Relaxed crystal structures

Ta4Nb4W (I4/mmm), relaxed in r2SCAN:
{"group": "I4/mmm", "cell": {"a": 9.878, "c": 3.273}, "sites": [["Ta", "8h", 0.3377, 0.3377, 0], ["Nb", "8i", 0.3344, 0, 0], ["W", "2a", 0, 0, 0]]}

TaNbCo (Fmmm), relaxed in r2SCAN:
{"group": "Fmmm", "cell": {"a": 4.986, "b": 8.475, "c": 8.716}, "sites": [["Ta", "8i", 0, 0, 0.161], ["Nb", "8h", 0, 0.3399, 0], ["Co", "8f", 0.25, 0.25, 0.25]]}

TaNbCo (Fmmm), relaxed in PBEsol:
{"group": "Fmmm", "cell": {"a": 4.932, "b": 8.487, "c": 8.64}, "sites": [["Ta", "8i", 0, 0, 0.1607], ["Nb", "8h", 0, 0.3403, 0], ["Co", "8f", 0.25, 0.25, 0.25]]}

Ta3NbW (I4mm), relaxed in r2SCAN:
{"group": "I4mm", "cell": {"a": 3.265, "c": 16.449}, "sites": [["W", "2a", 0, 0, 0], ["Nb", "2a", 0, 0, 0.1997], ["Ta", "2a", 0, 0, 0.4041], ["Ta", "2a", 0, 0, 0.5962], ["Ta", "2a", 0, 0, 0.8]]}
